Relaxed point defects in TiO (R-3)

Each is one defect in a periodic cell, named by the atoms that it adds and removes. Nearby atoms may have rearranged, and its site needn't be the most stable one. Unless it was free, the lattice is the bulk crystal's, which may come from another functional.

One interstitial He atom (HeO6Ti6, net moment 2 μB), relaxed in r2SCAN with the lattice free:
13
Lattice="3.9489 2.2799 2.419 -7.8978 0 0 -11.8467 -6.8397 0" pbc="T T T"
He -11.799 -6.783 0.05
Ti -16.837 -5.646 0.018
Ti -14.213 -4.875 0.018
Ti -8.295 -2.988 0.018
Ti -11.354 -3.738 0.081
Ti -5.436 -1.851 0.081
Ti -2.812 -1.08 0.081
O -9.664 -4.145 1.209
O -6.634 -3.111 1.209
O -3.304 0.587 1.209
O -12.396 -5.033 1.31
O -9.067 -1.335 1.31
O -6.037 -0.301 1.31
